Relaxed structures: amorphous Si0.7Sc0.3O1.13N0.48 on GaN

The learned potential PET-MAD made the insulator by melting and quenching. DFT then relaxed each cell, the stacks only partly.

A periodic stack with two interfaces, and hydrogen caps where the channel is cut (Ga120H18N147O61Sc15Si35), relaxed in r2SCAN:
396
Lattice="9.5674 5.5237 0 -9.5674 5.5237 0 0 0 47.9591" pbc="T T T"
Ga 1.553 2.742 0.022
Ga -9.496 5.498 0.013
Ga 3.219 5.467 -0.004
Ga 6.41 5.5 0.004
Ga -1.583 2.721 0.108
Ga -3.17 5.522 0.116
Ga -4.747 8.272 0.089
Ga -1.528 8.265 0.123
N 1.604 4.564 0.645
N -6.371 7.329 0.55
N 0.064 7.333 0.608
N 3.227 7.338 0.582
N -1.542 10.134 0.641
N 1.638 10.064 0.601
N 0.012 1.779 0.698
N -4.756 4.554 0.671
N -1.556 4.607 0.683
N 4.829 4.581 0.654
N 6.364 7.303 0.66
N -3.144 7.362 0.696
Ga -0.001 1.832 2.627
Ga -4.784 4.588 2.596
Ga -1.584 4.609 2.613
Ga 1.592 4.601 2.59
Ga 4.789 4.609 2.607
Ga 7.978 4.617 2.607
Ga -6.382 7.356 2.573
Ga -3.184 7.361 2.638
Ga 0.019 7.356 2.588
Ga 3.199 7.369 2.556
Ga 6.364 7.359 2.597
Ga 1.602 10.114 2.578
N 0 0 3.237
N -4.784 2.762 3.237
N -1.595 2.762 3.237
N 1.595 2.762 3.237
N 4.784 2.762 3.237
N -6.378 5.524 3.237
N -3.189 5.524 3.237
N 0 5.524 3.237
N 3.189 5.524 3.237
N 6.378 5.524 3.237
N -1.595 8.286 3.237
N 1.595 8.286 3.237
Ga 0 0 5.194
Ga -4.784 2.762 5.194
Ga -1.595 2.762 5.194
Ga 1.595 2.762 5.194
Ga 4.784 2.762 5.194
Ga -6.378 5.524 5.194
Ga -3.189 5.524 5.194
Ga 0 5.524 5.194
Ga 3.189 5.524 5.194
Ga 6.378 5.524 5.194
Ga -1.595 8.286 5.194
Ga 1.595 8.286 5.194
N -3.189 1.841 5.835
N 0 1.841 5.835
N 3.189 1.841 5.835
N -7.973 4.603 5.835
N -4.784 4.603 5.835
N -1.595 4.603 5.835
N 1.595 4.603 5.835
N 4.784 4.603 5.835
N 7.973 4.603 5.835
N -3.189 7.365 5.835
N 0 7.365 5.835
N 3.189 7.365 5.835
Ga -3.189 1.841 7.792
Ga 0 1.841 7.792
Ga 3.189 1.841 7.792
Ga -7.973 4.603 7.792
Ga -4.784 4.603 7.792
Ga -1.595 4.603 7.792
Ga 1.595 4.603 7.792
Ga 4.784 4.603 7.792
Ga 7.973 4.603 7.792
Ga -3.189 7.365 7.792
Ga 0 7.365 7.792
Ga 3.189 7.365 7.792
N 0 0 8.432
N -4.784 2.762 8.432
N -1.595 2.762 8.432
N 1.595 2.762 8.432
N 4.784 2.762 8.432
N -6.378 5.524 8.432
N -3.189 5.524 8.432
N 0 5.524 8.432
N 3.189 5.524 8.432
N 6.378 5.524 8.432
N -1.595 8.286 8.432
N 1.595 8.286 8.432
Ga 0 0 10.389
Ga -4.784 2.762 10.389
Ga -1.595 2.762 10.389
Ga 1.595 2.762 10.389
Ga 4.784 2.762 10.389
Ga -6.378 5.524 10.389
Ga -3.189 5.524 10.389
Ga 0 5.524 10.389
Ga 3.189 5.524 10.389
Ga 6.378 5.524 10.389
Ga -1.595 8.286 10.389
Ga 1.595 8.286 10.389
N -3.189 1.841 11.029
N 0 1.841 11.029
N 3.189 1.841 11.029
N -7.973 4.603 11.029
N -4.784 4.603 11.029
N -1.595 4.603 11.029
N 1.595 4.603 11.029
N 4.784 4.603 11.029
N 7.973 4.603 11.029
N -3.189 7.365 11.029
N 0 7.365 11.029
N 3.189 7.365 11.029
H -3.189 1.841 12.049
H 0 1.841 12.049
H 3.189 1.841 12.049
H -7.973 4.603 12.049
H -1.595 4.603 12.049
H 4.784 4.603 12.049
H -3.189 7.365 12.049
H 0 7.365 12.049
H 3.189 7.365 12.049
H -3.189 1.841 16.009
H 0 1.841 16.009
H 3.189 1.841 16.009
H -7.973 4.603 16.009
H -1.595 4.603 16.009
H 4.784 4.603 16.009
H -3.189 7.365 16.009
H 0 7.365 16.009
H 3.189 7.365 16.009
N -3.189 1.841 17.029
N 0 1.841 17.029
N 3.189 1.841 17.029
N -7.973 4.603 17.029
N -4.784 4.603 17.029
N -1.595 4.603 17.029
N 1.595 4.603 17.029
N 4.784 4.603 17.029
N 7.973 4.603 17.029
N -3.189 7.365 17.029
N 0 7.365 17.029
N 3.189 7.365 17.029
Ga 0 0 17.669
Ga -4.784 2.762 17.669
Ga -1.595 2.762 17.669
Ga 1.595 2.762 17.669
Ga 4.784 2.762 17.669
Ga -6.378 5.524 17.669
Ga -3.189 5.524 17.669
Ga 0 5.524 17.669
Ga 3.189 5.524 17.669
Ga 6.378 5.524 17.669
Ga -1.595 8.286 17.669
Ga 1.595 8.286 17.669
N 0 0 19.626
N -4.784 2.762 19.626
N -1.595 2.762 19.626
N 1.595 2.762 19.626
N 4.784 2.762 19.626
N -6.378 5.524 19.626
N -3.189 5.524 19.626
N 0 5.524 19.626
N 3.189 5.524 19.626
N 6.378 5.524 19.626
N -1.595 8.286 19.626
N 1.595 8.286 19.626
Ga -3.189 1.841 20.266
Ga 0 1.841 20.266
Ga 3.189 1.841 20.266
Ga -7.973 4.603 20.266
Ga -4.784 4.603 20.266
Ga -1.595 4.603 20.266
Ga 1.595 4.603 20.266
Ga 4.784 4.603 20.266
Ga 7.973 4.603 20.266
Ga -3.189 7.365 20.266
Ga 0 7.365 20.266
Ga 3.189 7.365 20.266
N -3.189 1.841 22.223
N 0 1.841 22.223
N 3.189 1.841 22.223
N -7.973 4.603 22.223
N -4.784 4.603 22.223
N -1.595 4.603 22.223
N 1.595 4.603 22.223
N 4.784 4.603 22.223
N 7.973 4.603 22.223
N -3.189 7.365 22.223
N 0 7.365 22.223
N 3.189 7.365 22.223
Ga 0 0 22.863
Ga -4.784 2.762 22.863
Ga -1.595 2.762 22.863
Ga 1.595 2.762 22.863
Ga 4.784 2.762 22.863
Ga -6.378 5.524 22.863
Ga -3.189 5.524 22.863
Ga 0 5.524 22.863
Ga 3.189 5.524 22.863
Ga 6.378 5.524 22.863
Ga -1.595 8.286 22.863
Ga 1.595 8.286 22.863
N 0 0 24.82
N -4.784 2.762 24.82
N -1.595 2.762 24.82
N 1.595 2.762 24.82
N 4.784 2.762 24.82
N -6.378 5.524 24.82
N -3.189 5.524 24.82
N 0 5.524 24.82
N 3.189 5.524 24.82
N 6.378 5.524 24.82
N -1.595 8.286 24.82
N 1.595 8.286 24.82
Ga -0.013 1.856 25.421
Ga -7.974 4.612 25.434
Ga -0.013 7.378 25.445
Ga -3.175 1.834 25.482
Ga 3.188 1.844 25.473
Ga -4.784 4.596 25.474
Ga -1.585 4.616 25.462
Ga 1.584 4.579 25.543
Ga 4.773 4.604 25.49
Ga 7.978 4.612 25.495
Ga -3.19 7.398 25.505
Ga 3.17 7.351 25.476
N -0.121 1.928 27.309
N -7.968 4.661 27.345
N -0.044 7.467 27.34
N -3.179 1.847 27.445
N 4.718 4.622 27.427
N -1.593 4.706 27.389
N 7.98 4.686 27.434
N -6.377 7.338 27.419
N 3.099 7.33 27.446
N 1.534 4.486 27.541
N -4.769 4.566 27.462
N -3.217 7.478 27.489
Ga 1.539 8.365 27.944
Ga -0.008 0.132 28.042
Ga -1.622 2.873 28.037
Ga -6.363 5.51 28.032
Ga -3.182 5.614 27.977
Ga 4.748 8.202 28.018
Ga 1.511 2.496 28.128
Ga 6.331 5.51 28.103
Ga 0.001 5.644 28.114
Ga 4.718 2.813 28.157
Ga 3.102 5.448 28.158
Ga -1.574 8.391 28.178
N 0.924 0.922 29.55
O 4.75 7.378 29.68
O 6.193 4.82 29.813
O -3.077 5.707 29.826
N 0.261 6.306 29.82
O -1.512 3.34 29.883
O 1.404 8.974 29.865
O 4.161 2.576 29.956
O -6.322 5.26 29.97
N -1.202 8.747 30.032
N 3.175 5.202 30.119
Si -7.919 5.104 30.366
Si 0.174 7.846 30.541
Si -2.527 4.376 30.63
Si 3.961 6.522 30.721
Si 7.491 4.526 30.758
Si 3.452 3.678 30.963
O 8.19 5.957 30.983
N -3.99 3.88 31.197
Sc -4.812 5.928 31.322
Sc 0.081 1.629 31.589
Sc 0.552 5.286 31.566
N 2.002 3.157 31.67
O -1.672 5.009 31.902
O -8.443 5.24 31.888
O 4.511 4.117 32.147
N 0.654 7.491 32.116
N 3.639 7.363 32.151
Si -5.067 3.313 32.251
O -2.462 9.484 32.268
O -4.024 7.247 32.475
Si -3.839 8.79 32.829
N -5.693 4.595 33.044
N 0.002 3.513 33.098
Si 2.021 7.103 33.053
Si 1.695 3.729 33.312
Si -1.498 4.168 33.329
N 1.911 5.444 33.32
O -2.579 2.884 33.366
O -0.729 0.946 33.593
Sc 0.084 10.139 33.739
Si -2.025 1.636 34.25
O 2.085 8.371 34.162
O 5.744 3.524 34.442
Si -6.675 4.304 34.389
O 2.336 2.728 34.476
O -1.852 5.139 34.554
O 6.397 6.079 34.556
N -7.863 5.47 34.73
O -1.318 9.765 35.103
Si 6.695 4.594 35.195
Si 2.009 1.442 35.459
O -1.773 2.439 35.723
O -5.757 4.143 35.735
O 0.752 2.025 36.354
Sc -2.227 4.757 36.362
N -6.384 6.72 36.737
O 6.164 4.759 36.754
Si -0.703 2.174 36.927
Si -5.706 5.093 37.04
N -4.03 5.108 37.456
O -0.857 3.709 37.622
N -1.612 6.456 37.673
N -4.214 7.801 37.777
O -1.156 1.036 37.928
Si 5.467 3.937 37.921
Si 3.64 2.328 37.967
O 0.718 8.255 38.008
Si -3.274 6.45 38.129
O -6.716 4.401 38.179
N 3.77 4.108 38.277
Si -0.26 7.053 38.543
Si 1.57 9.317 38.939
Si -0.231 4.356 39.022
N 0.764 5.714 38.99
O 6.65 4.015 39.197
O 2.879 1.746 39.372
O 0.534 2.985 39.506
Sc 8.116 5.638 39.536
Sc 2.79 5.41 39.623
O 0.496 10.375 39.627
N -3.282 6.613 39.883
O -0.938 7.895 39.974
O -1.426 4.611 40.083
Si -2.574 8.161 40.107
O 6.684 6.923 40.171
Si 1.828 2.512 40.303
O 1.959 8.542 40.344
Si -2.633 5.368 40.832
O 2.522 3.808 41.016
O 3.805 6.367 41.059
Si -2.889 2.389 41.402
N -3.503 4.002 41.482
Sc 0.672 9.284 41.577
O 1.268 1.773 41.727
N -2.872 8.688 41.679
O 8.925 5.43 41.828
O -1.316 2.467 41.88
Si -0.256 1.36 42.381
N -2.428 6.076 42.486
Si 4.324 6.432 42.549
O 5.858 7.135 42.721
Si 5.488 3.495 42.844
Si -2.016 7.714 42.869
Sc 2.454 3.11 42.983
Si -3.359 4.711 43.048
O 4.632 4.863 43.034
O -5.229 7.896 43.113
O -0.444 8.05 43.105
O 1.607 9.618 43.569
O 3.352 7.118 43.672
O -4.825 4.999 43.764
O 1.343 4.436 43.87
N -0.335 1.581 44.079
N -2.909 8.65 44.054
N -2.483 3.79 44.151
O 2.339 1.471 44.379
Sc -2.536 1.602 44.724
Sc 3.378 9.093 44.706
Sc 0.259 9.12 44.836
Sc -0.366 3.867 44.933
Sc -5.253 6.62 44.91
Sc 1.956 6.032 45.001
Si 0.928 1.28 45.188
Si -3.152 3.891 45.726
Si -2.989 9.071 45.656
N -4.525 2.879 45.914
O 1.691 8.14 45.914
O 6.534 5.185 46.002
O -9.131 5.453 46.04
O -6.213 5.288 46.067
O 0.161 5.482 46.051
O 0.99 2.58 46.195
N -1.816 2.888 46.25
O 3.208 5.323 46.164
O -3.294 5.457 46.21
O -4.341 8.266 46.196
O -1.539 8.531 46.222
Ga 4.823 8.241 47.819
Ga -6.319 5.436 47.911
Ga 0.023 5.487 47.903
Ga 1.653 8.228 47.871

A periodic stack with two interfaces, and hydrogen caps where the channel is cut (Ga120H18N147O61Sc15Si35), relaxed in r2SCAN:
396
Lattice="9.5674 5.5237 0 -9.5674 5.5237 0 0 0 46.6131" pbc="T T T"
Ga -3.17 5.517 0.044
Ga -1.571 8.336 0.013
Ga 4.781 8.276 0.025
Ga 0.086 10.99 0.022
Ga -6.331 5.465 0.059
Ga -4.729 8.262 0.053
Ga -1.587 2.731 0.239
N 4.852 4.635 0.491
N 0.035 1.846 0.643
N -1.562 4.591 0.601
N 1.572 4.551 0.593
N 7.993 4.667 0.644
N 3.212 7.273 0.592
N -3.193 1.857 0.687
N -4.751 4.566 0.707
N -6.362 7.346 0.675
N -3.128 7.362 0.689
N 0.021 7.364 0.677
N 1.653 10.072 0.687
Ga 4.795 4.62 2.52
Ga 0.017 1.839 2.618
Ga -4.783 4.596 2.619
Ga -1.588 4.617 2.601
Ga 1.591 4.6 2.563
Ga 7.968 4.613 2.577
Ga 3.183 7.349 2.554
Ga -6.378 7.362 2.61
Ga -3.176 7.369 2.607
Ga 0.004 7.371 2.587
Ga 6.363 7.357 2.626
Ga 1.603 10.112 2.605
N 0 0 3.237
N -4.784 2.762 3.237
N -1.595 2.762 3.237
N 1.595 2.762 3.237
N 4.784 2.762 3.237
N -6.378 5.524 3.237
N -3.189 5.524 3.237
N 0 5.524 3.237
N 3.189 5.524 3.237
N 6.378 5.524 3.237
N -1.595 8.286 3.237
N 1.595 8.286 3.237
Ga 0 0 5.194
Ga -4.784 2.762 5.194
Ga -1.595 2.762 5.194
Ga 1.595 2.762 5.194
Ga 4.784 2.762 5.194
Ga -6.378 5.524 5.194
Ga -3.189 5.524 5.194
Ga 0 5.524 5.194
Ga 3.189 5.524 5.194
Ga 6.378 5.524 5.194
Ga -1.595 8.286 5.194
Ga 1.595 8.286 5.194
N -3.189 1.841 5.834
N 0 1.841 5.834
N 3.189 1.841 5.834
N -7.973 4.603 5.834
N -4.784 4.603 5.834
N -1.595 4.603 5.834
N 1.595 4.603 5.834
N 4.784 4.603 5.834
N 7.973 4.603 5.834
N -3.189 7.365 5.834
N 0 7.365 5.834
N 3.189 7.365 5.834
Ga -3.189 1.841 7.792
Ga 0 1.841 7.792
Ga 3.189 1.841 7.792
Ga -7.973 4.603 7.792
Ga -4.784 4.603 7.792
Ga -1.595 4.603 7.792
Ga 1.595 4.603 7.792
Ga 4.784 4.603 7.792
Ga 7.973 4.603 7.792
Ga -3.189 7.365 7.792
Ga 0 7.365 7.792
Ga 3.189 7.365 7.792
N 0 0 8.432
N -4.784 2.762 8.432
N -1.595 2.762 8.432
N 1.595 2.762 8.432
N 4.784 2.762 8.432
N -6.378 5.524 8.432
N -3.189 5.524 8.432
N 0 5.524 8.432
N 3.189 5.524 8.432
N 6.378 5.524 8.432
N -1.595 8.286 8.432
N 1.595 8.286 8.432
Ga 0 0 10.389
Ga -4.784 2.762 10.389
Ga -1.595 2.762 10.389
Ga 1.595 2.762 10.389
Ga 4.784 2.762 10.389
Ga -6.378 5.524 10.389
Ga -3.189 5.524 10.389
Ga 0 5.524 10.389
Ga 3.189 5.524 10.389
Ga 6.378 5.524 10.389
Ga -1.595 8.286 10.389
Ga 1.595 8.286 10.389
N -3.189 1.841 11.029
N 0 1.841 11.029
N 3.189 1.841 11.029
N -7.973 4.603 11.029
N -4.784 4.603 11.029
N -1.595 4.603 11.029
N 1.595 4.603 11.029
N 4.784 4.603 11.029
N 7.973 4.603 11.029
N -3.189 7.365 11.029
N 0 7.365 11.029
N 3.189 7.365 11.029
H -3.189 1.841 12.049
H 0 1.841 12.049
H 3.189 1.841 12.049
H -7.973 4.603 12.049
H -1.595 4.603 12.049
H 4.784 4.603 12.049
H -3.189 7.365 12.049
H 0 7.365 12.049
H 3.189 7.365 12.049
H -3.189 1.841 16.009
H 0 1.841 16.009
H 3.189 1.841 16.009
H -7.973 4.603 16.009
H -1.595 4.603 16.009
H 4.784 4.603 16.009
H -3.189 7.365 16.009
H 0 7.365 16.009
H 3.189 7.365 16.009
N -3.189 1.841 17.029
N 0 1.841 17.029
N 3.189 1.841 17.029
N -7.973 4.603 17.029
N -4.784 4.603 17.029
N -1.595 4.603 17.029
N 1.595 4.603 17.029
N 4.784 4.603 17.029
N 7.973 4.603 17.029
N -3.189 7.365 17.029
N 0 7.365 17.029
N 3.189 7.365 17.029
Ga 0 0 17.669
Ga -4.784 2.762 17.669
Ga -1.595 2.762 17.669
Ga 1.595 2.762 17.669
Ga 4.784 2.762 17.669
Ga -6.378 5.524 17.669
Ga -3.189 5.524 17.669
Ga 0 5.524 17.669
Ga 3.189 5.524 17.669
Ga 6.378 5.524 17.669
Ga -1.595 8.286 17.669
Ga 1.595 8.286 17.669
N 0 0 19.626
N -4.784 2.762 19.626
N -1.595 2.762 19.626
N 1.595 2.762 19.626
N 4.784 2.762 19.626
N -6.378 5.524 19.626
N -3.189 5.524 19.626
N 0 5.524 19.626
N 3.189 5.524 19.626
N 6.378 5.524 19.626
N -1.595 8.286 19.626
N 1.595 8.286 19.626
Ga -3.189 1.841 20.266
Ga 0 1.841 20.266
Ga 3.189 1.841 20.266
Ga -7.973 4.603 20.266
Ga -4.784 4.603 20.266
Ga -1.595 4.603 20.266
Ga 1.595 4.603 20.266
Ga 4.784 4.603 20.266
Ga 7.973 4.603 20.266
Ga -3.189 7.365 20.266
Ga 0 7.365 20.266
Ga 3.189 7.365 20.266
N -3.189 1.841 22.223
N 0 1.841 22.223
N 3.189 1.841 22.223
N -7.973 4.603 22.223
N -4.784 4.603 22.223
N -1.595 4.603 22.223
N 1.595 4.603 22.223
N 4.784 4.603 22.223
N 7.973 4.603 22.223
N -3.189 7.365 22.223
N 0 7.365 22.223
N 3.189 7.365 22.223
Ga 0 0 22.863
Ga -4.784 2.762 22.863
Ga -1.595 2.762 22.863
Ga 1.595 2.762 22.863
Ga 4.784 2.762 22.863
Ga -6.378 5.524 22.863
Ga -3.189 5.524 22.863
Ga 0 5.524 22.863
Ga 3.189 5.524 22.863
Ga 6.378 5.524 22.863
Ga -1.595 8.286 22.863
Ga 1.595 8.286 22.863
N 0 0 24.82
N -4.784 2.762 24.82
N -1.595 2.762 24.82
N 1.595 2.762 24.82
N 4.784 2.762 24.82
N -6.378 5.524 24.82
N -3.189 5.524 24.82
N 0 5.524 24.82
N 3.189 5.524 24.82
N 6.378 5.524 24.82
N -1.595 8.286 24.82
N 1.595 8.286 24.82
Ga 7.973 4.611 25.434
Ga 0.003 7.356 25.421
Ga 3.189 7.365 25.405
Ga 1.587 10.127 25.441
Ga -3.18 1.838 25.502
Ga 3.182 1.848 25.469
Ga -0.002 1.852 25.453
Ga -4.786 4.611 25.461
Ga -1.601 4.611 25.536
Ga 1.593 4.619 25.512
Ga 4.784 4.594 25.453
Ga -3.197 7.36 25.505
N 0.002 7.351 27.313
N 3.201 7.385 27.304
N -0.024 1.885 27.38
N 3.134 1.856 27.405
N -4.827 4.611 27.412
N 4.794 4.572 27.367
N 7.97 4.641 27.36
N 1.544 10.128 27.375
N 1.604 4.673 27.51
N -3.196 7.362 27.495
N -1.639 4.621 27.556
N 6.382 7.361 27.56
Ga -1.556 8.312 27.923
Ga 1.594 8.275 27.941
Ga -0.012 0.036 27.989
Ga -6.465 5.548 28.009
Ga 3.278 5.569 28.043
Ga 4.735 8.286 27.954
Ga 1.558 2.802 28.061
Ga 4.729 2.773 28.134
Ga 6.369 5.442 28.067
Ga -1.553 2.772 28.17
Ga -3.283 5.529 28.208
Ga -0.025 5.591 28.171
O -0.886 8.611 29.624
N 3.979 6.071 29.744
O -0.099 0.362 29.822
O -6.676 5.345 29.84
N 1.727 7.886 29.777
O 1.211 2.835 29.88
O 6.474 4.894 29.896
N 4.5 2.677 29.964
O -0.261 6.056 29.962
O -1.365 2.694 30.091
O -5.236 3.097 30.056
N -3.896 5.461 30.109
Si 0.159 7.563 30.388
Si 3.145 7.356 30.464
Si -5.418 4.73 30.572
Si 0.021 1.792 30.686
Si 5.247 5.546 30.806
Si -4.132 7.094 30.799
Sc -1.203 10.068 31.106
Sc -3.128 3.231 31.273
Sc 2.901 2.968 31.404
O -2.757 7.562 31.526
N 5.97 6.793 31.654
O 1.383 1.587 31.764
O 4.322 4.741 31.944
O 0.073 8.273 31.851
O -5.253 6.781 32.026
O 2.837 7.027 32.05
N -0.893 0.973 32.222
O -5.349 4.372 32.197
O -2.202 9.765 32.717
Si 3.236 5.615 32.93
N 2.137 4.35 33.034
Si 7.08 6.812 32.975
Si -2.666 8.262 33.026
Si 0.617 0.984 33.134
N -2.574 2.963 33.158
O -3.215 5.43 33.207
Si -4.839 5.656 33.206
O -0.591 4.68 33.308
O -8.385 5.012 33.348
Sc 1.171 8.553 33.521
O -4.083 8.215 33.725
Si -2.106 4.389 33.844
Si 0.745 3.932 33.938
O -1.555 7.504 33.995
N 0.693 2.261 34.21
O 4.015 6.339 34.174
O 6.617 6.155 34.439
O 1.297 6.775 34.424
O -5.385 5.991 34.641
Si 5.209 5.928 35.213
O -0.164 9.183 35.215
O -2.146 4.464 35.481
Sc -4.72 7.782 35.498
Si -1.263 7.977 35.52
O 4.766 4.429 35.642
N 0.574 4.431 35.69
Si 1.018 6.085 35.836
O 2.302 8.938 35.832
O -8.339 5.829 36.123
Si 1.009 9.823 36.228
Sc 1.125 2.174 36.264
N -2.674 8.252 36.335
O -0.334 6.9 36.44
Si -0.978 3.997 36.533
O 5.067 6.732 36.705
O -0.909 2.426 36.873
N 3.261 2.589 36.935
O 2.263 6.167 36.903
Sc 3.289 7.924 37.203
Sc 3.64 4.56 37.284
O 0.443 9.478 37.691
Si -2.942 8.565 37.941
O -1.082 4.691 37.986
O 1.16 2.426 38.412
N 5.573 4.266 38.376
Si 2.757 2.235 38.547
O -3.339 7.037 38.508
Sc -1.012 6.555 38.581
Sc 6.196 6.344 38.697
O 8.29 5.752 38.881
O -1.561 8.694 38.873
N 2.859 8.556 39.034
Si -0.411 9.894 38.987
Sc -0.643 2.267 39.215
O 3.22 3.662 39.346
O -6.406 6.401 39.263
O -2.69 2.468 39.511
N 0.577 6.762 39.737
Si 4.727 4.135 39.881
Si -3.515 6.755 40.125
Si 1.643 8.021 40.144
Sc -6.197 4.707 40.231
N 4.692 5.824 40.241
O -4.24 5.327 40.349
N 0.645 9.662 40.331
O -1.975 6.345 40.572
N -4.212 8.234 40.709
N 0.285 1.448 41.016
Sc -3.042 3.727 41.049
O -0.796 3.88 41.125
O -4.977 3.058 41.167
Sc -0.059 5.977 41.428
Si 4.061 7.011 41.354
Si -9.077 5.345 41.596
N 2.378 7.46 41.641
Si 0.067 2.783 42.025
Si -4.424 8.208 42.4
N -7.602 5.22 42.519
O 1.238 3.888 42.574
N 8.634 4.993 42.633
O 3.785 3.504 42.678
O -0.464 7.682 42.688
O -2.976 2.92 42.844
O -4.578 6.612 42.758
O 4.689 6.615 42.848
O -3.073 8.885 42.953
Si -1.497 8.994 43.229
O -0.577 2.195 43.4
Sc 2.958 8.736 43.414
Si 2.494 3.67 43.643
Si 5.836 7.382 43.766
Si -0.996 0.685 43.901
Si -7.665 6.02 44.052
Si 0.076 7.451 44.32
O 2.058 2.248 44.433
Si -4.716 6.269 44.353
O 2.771 4.787 44.746
O -0.114 5.893 44.739
N 6.992 6.372 44.667
N 1.611 8.062 44.685
N 0.389 0.262 44.844
N -6.201 5.414 44.753
O 4.769 8.146 44.791
N -1.185 8.506 44.826
O -3.436 5.451 44.864
O -4.746 7.79 44.927
Ga 6.494 5.617 46.438
Ga 3.163 5.43 46.456
Ga 1.65 2.702 46.602
Ga 0.013 5.553 46.557
Ga 1.634 8.248 46.564
